Relaxed surfaces of Ga4SbAs3Be4Te4 (P2221)

Miller indices refer to the conventional cell with roughly a = 11.5 Å, b = 11.4 Å, c = 5.7 Å. A slab's termination, or an adsorbate's site, needn't be the most stable one. Unless it was free, the lattice is the bulk crystal's, which may come from another functional.

A (110) slab (12 As, 16 Be, 16 Ga, 4 Sb and 16 Te atoms), relaxed in r2SCAN+rVV10:
64
Lattice="5.7089 0 0 0 16.1102 0 0 0 28.4288" pbc="T T F"
Sb 1.29 9.089 6.757
Te 1.427 1.058 7.036
As 1.408 4.961 6.983
Te 1.36 13.213 7.098
Be 2.426 3.131 7.646
Ga 2.534 6.971 7.639
Ga 2.675 11.056 7.743
Be 2.556 15.185 7.683
Ga 0.068 5.231 8.964
Be 0.159 1.029 9.136
Te 4.339 2.99 9.104
Ga 5.623 9.138 9.053
Te 4.438 15.115 9.127
As 4.263 7.105 9.329
Be 0.064 13.002 9.257
As 4.395 11.218 9.377
As 1.391 1.021 11.027
As 1.489 12.936 11.011
Be 2.928 11.19 11.109
Be 2.988 7.1 11.194
Te 1.538 9.095 11.23
Ga 2.692 15.037 11.189
Te 1.466 5.138 11.277
Ga 2.908 2.898 11.366
Ga 0.061 1.148 13.064
Ga 0.278 13.072 13.105
As 4.432 3.174 13.234
Be 5.689 5.028 13.232
Te 4.337 7.059 13.229
Be 0.052 9.048 13.2
Te 4.282 11.012 13.194
Sb 4.342 15.094 13.198
Sb 1.488 1.016 15.231
Te 1.427 5.099 15.235
Be 2.907 7.062 15.229
Te 1.483 9.051 15.2
Be 2.834 11.082 15.197
As 1.578 12.936 15.194
Ga 3.132 3.038 15.323
Ga 2.916 14.962 15.365
Ga 0.053 13.212 17.062
Ga 5.546 1.074 17.24
Te 4.392 7.015 17.199
Be 0.133 9.011 17.235
Te 4.32 10.972 17.152
Be 0.073 4.921 17.32
As 4.344 3.174 17.418
As 4.245 15.089 17.402
As 1.54 4.893 19.052
As 1.409 9.005 19.1
Be 2.919 3.108 19.172
Te 1.583 0.995 19.301
Te 1.485 13.12 19.324
Be 3.013 15.081 19.292
Ga 2.769 6.973 19.376
Ga 2.922 10.88 19.465
Be 5.41 0.925 20.746
Ga 5.53 5.055 20.686
Ga 5.389 9.139 20.79
Be 5.28 12.979 20.783
Te 4.214 2.897 21.33
As 4.263 11.149 21.445
Te 4.281 15.052 21.393
Sb 4.144 7.022 21.672

A (110) slab (12 As, 16 Be, 16 Ga, 4 Sb and 16 Te atoms), relaxed in r2SCAN+rVV10:
64
Lattice="5.7089 0 0 0 16.1102 0 0 0 28.7055" pbc="T T F"
As 1.366 1.046 6.949
As 1.37 12.925 7.014
Te 1.337 5.092 7.191
Te 1.364 9.092 7.232
Ga 2.397 15.019 7.595
Be 2.482 11.174 7.737
Ga 2.64 2.889 7.822
Be 2.484 7.092 7.83
Ga 0.12 1.16 9.092
Ga 0.294 13.058 9.188
Be 0.006 5.021 9.276
Te 4.32 7.039 9.338
Be 0.031 9.034 9.283
Te 4.274 11.008 9.342
Sb 4.39 15.106 9.261
As 4.465 3.171 9.356
Sb 1.48 1.016 11.323
Te 1.419 5.089 11.343
Te 1.461 9.045 11.32
Be 2.813 11.081 11.346
As 1.576 12.945 11.307
Ga 3.137 3.028 11.446
Be 2.897 7.051 11.35
Ga 2.93 14.976 11.438
Ga 0.06 13.237 13.178
Te 4.401 7.011 13.289
Te 4.336 10.986 13.277
Ga 5.557 1.076 13.354
Be 0.125 9.02 13.366
As 4.351 3.163 13.529
Be 0.059 4.901 13.454
As 4.247 15.104 13.487
As 1.496 4.851 15.177
As 1.393 9.019 15.218
Be 2.914 3.112 15.252
Be 2.979 15.104 15.34
Te 1.546 1.003 15.417
Ga 2.703 6.938 15.352
Te 1.481 13.137 15.428
Ga 2.915 10.886 15.527
Ga 0.282 4.986 17.26
Ga 0.076 9.148 17.268
Be 0.043 0.962 17.355
Te 4.273 2.924 17.362
Sb 4.334 6.997 17.383
As 4.43 11.179 17.399
Be 5.668 13.042 17.36
Te 4.316 15.078 17.385
As 1.61 4.843 19.35
Te 1.466 0.974 19.368
Be 2.861 2.992 19.429
Sb 1.535 9.018 19.444
Te 1.42 13.116 19.364
Be 2.885 15.089 19.422
Ga 3.148 11.065 19.517
Ga 2.975 6.853 19.614
Be 5.339 0.921 20.875
Ga 5.495 5.124 20.883
Be 5.337 12.949 20.969
Ga 5.252 9.105 21.111
Te 4.191 2.921 21.515
Te 4.219 15.032 21.473
As 4.225 11.199 21.692
As 4.22 6.968 21.756

A (021) slab (18 As, 24 Be, 24 Ga, 6 Sb and 24 Te atoms), relaxed in r2SCAN+rVV10 with the first 32 atoms held:
96
Lattice="11.4211 0 0 0 16.1078 0 0 0 24.7186" pbc="T T F"
As 0 4.181 11.167
Ga 1.38 9.85 11.235
Sb 0 0.008 11.314
Te 5.711 0.07 11.251
Te 5.711 4.023 11.326
Be 1.258 6.031 11.332
Be 7.119 6.031 11.332
Te 5.711 8.038 11.337
Be 7.167 9.999 11.284
Sb 0 12.053 11.349
Ga 1.613 14.085 11.332
Ga 7.36 14.085 11.332
Be 7.167 2.062 11.379
Ga 1.38 2.211 11.428
Te 5.711 11.991 11.412
As 0 7.88 11.496
Ga 10.041 3.93 13.138
As 8.472 2.032 13.199
Ga 4.061 0 13.345
Ga 9.808 0 13.345
As 2.949 2.159 13.326
Be 4.254 3.979 13.286
Te 2.889 6.044 13.255
Te 8.533 6.13 13.341
Be 4.302 8.054 13.345
Be 10.163 8.054 13.345
Te 8.533 9.978 13.349
Te 2.889 10.063 13.435
Be 4.254 12.128 13.404
As 2.949 13.948 13.364
As 8.472 14.076 13.491
Ga 10.041 12.178 13.552
Sb 11.284 12.126 6.865
As 11.39 0.129 7.048
Sb 11.127 7.987 6.954
Te 5.691 12.122 7.087
Te 5.616 4.009 7.184
Te 5.574 7.929 7.174
Te 5.673 16.098 7.177
As 11.174 3.764 7.262
Ga 0.855 5.764 7.687
Ga 1.139 10.019 7.692
Ga 1.091 14.257 7.741
Be 0.905 1.994 7.786
Be 6.753 2.02 7.808
Be 6.772 5.958 7.832
Be 6.831 14.14 7.844
Ga 6.934 9.98 7.905
Ga 10.07 16.003 9.058
Te 2.903 2.002 9.213
Ga 9.945 12.095 9.173
As 8.524 14.083 9.204
Be 4.273 16.05 9.201
Be 4.31 4.016 9.276
Be 10.205 3.971 9.27
Be 4.25 8.071 9.318
As 2.937 9.901 9.307
Ga 4.073 12.055 9.267
As 2.979 14.211 9.293
Te 8.554 2.078 9.352
Te 8.556 5.93 9.375
Te 2.884 6.025 9.397
Ga 10.128 8.102 9.425
As 8.603 10.06 9.557
As 0.057 8.205 15.179
Ga 7.328 2.091 15.343
Te 5.698 4.166 15.278
Te 5.734 12.061 15.349
Ga 1.437 13.894 15.331
Be 7.165 14.041 15.324
Sb 0.094 0.018 15.361
Sb 0.03 4.06 15.361
Te 5.706 8.046 15.362
Be 7.123 10.037 15.382
Be 1.281 10.061 15.433
Te 5.728 16.056 15.428
Ga 1.713 2.069 15.461
Be 7.222 6.111 15.457
Ga 1.445 6.247 15.541
As 0.043 11.929 15.518
Ga 9.691 7.896 16.725
Be 9.731 12.084 16.812
Be 3.856 7.978 16.902
Be 3.922 12.042 16.902
Be 3.913 0.137 16.996
Ga 9.587 0.194 17.021
Ga 9.447 4.105 16.985
Ga 3.706 4.089 17.092
Te 2.755 10.051 17.44
Te 8.473 10.131 17.432
As 8.273 6.122 17.473
Te 8.419 14.008 17.465
As 2.828 1.935 17.639
As 8.236 2.086 17.624
As 2.74 6.216 17.609
Te 2.903 14.107 17.572

A (201) slab (18 As, 24 Be, 24 Ga, 6 Sb and 24 Te atoms), relaxed in r2SCAN+rVV10 with the first 32 atoms held:
96
Lattice="11.3621 0 0 0 16.1495 0 0 0 24.7153" pbc="T T F"
Ga 8.444 1.194 11.244
Ga 2.919 5.164 11.177
Te 7.035 7.131 11.343
Be 8.514 9.116 11.289
Be 2.848 13.194 11.33
Sb 1.445 3.027 11.363
As 6.869 3.027 11.363
As 1.537 7.195 11.365
Be 2.848 9.009 11.395
Te 1.534 11.102 11.363
Te 7.093 11.102 11.363
Be 8.514 13.088 11.436
As 1.537 15.009 11.36
Te 7.035 15.073 11.382
Ga 2.919 0.89 11.548
Ga 8.444 4.861 11.481
Ga 0 6.908 13.225
Be 5.681 2.908 13.261
Te 4.327 13.14 13.315
As 9.826 13.118 13.251
Ga 0 15.009 13.25
As 4.493 1.009 13.381
Sb 9.917 1.009 13.381
Te 4.327 5.027 13.448
Be 5.681 7.079 13.395
Te 4.269 9.084 13.381
Te 9.828 9.084 13.381
Be 5.681 11.089 13.368
Ga 0 3.159 13.512
As 9.826 5.049 13.512
Ga 0 11.259 13.538
Be 5.681 15.26 13.501
Sb 1.234 6.973 6.915
As 1.488 2.871 7.07
As 1.304 11.264 7.112
Te 6.92 2.923 7.243
As 6.747 7.121 7.157
Te 6.958 11.133 7.226
Te 1.431 15.151 7.158
Te 7.019 15.151 7.205
Ga 2.369 9.18 7.618
Be 8.219 0.973 7.839
Be 2.519 1.085 7.781
Ga 2.622 4.873 7.791
Ga 8.02 5.214 7.761
Be 2.413 13.045 7.815
Be 8.076 13.148 7.811
Ga 8.158 8.882 7.896
Ga 0.115 2.878 9.076
Ga 0.007 10.982 9.12
As 9.886 1.025 9.234
Be 5.67 6.97 9.189
Te 4.362 1.018 9.308
As 4.493 5.065 9.317
Ga 0.123 7.171 9.34
Be 5.672 11.11 9.345
Te 4.267 13.114 9.322
Be 5.707 15.12 9.293
Be 5.685 3.149 9.443
Sb 10.004 5.025 9.375
Te 4.315 9.058 9.417
Te 9.847 13.143 9.388
Ga 0.076 15.315 9.424
As 9.919 9.066 9.519
Ga 2.988 1.091 15.29
Te 7.065 3.098 15.326
As 1.609 3.144 15.398
Be 8.532 5.077 15.356
Te 1.572 7.058 15.389
Te 7.113 7.079 15.39
Be 2.858 9.186 15.42
As 1.529 11 15.435
Te 7.053 11.039 15.372
Ga 8.527 13.281 15.369
Sb 1.474 15.114 15.417
As 6.928 15.114 15.369
Be 2.896 4.967 15.504
Be 8.526 9.081 15.524
Ga 8.458 0.83 15.552
Ga 2.979 12.994 15.727
Ga 11.127 2.814 16.863
Be 5.326 3.031 16.946
Be 5.274 7.099 16.914
Ga 10.848 7.248 16.935
Be 5.384 14.925 16.913
Ga 11.006 11.059 16.95
Be 5.255 11.238 16.981
Ga 10.908 15.219 17.12
Te 9.742 4.991 17.544
Te 4.163 9.125 17.489
As 9.635 9.153 17.506
Te 4.344 0.963 17.589
Te 4.213 5.056 17.567
As 4.385 13.101 17.64
As 9.716 1.079 17.696
Sb 9.622 13.089 17.814
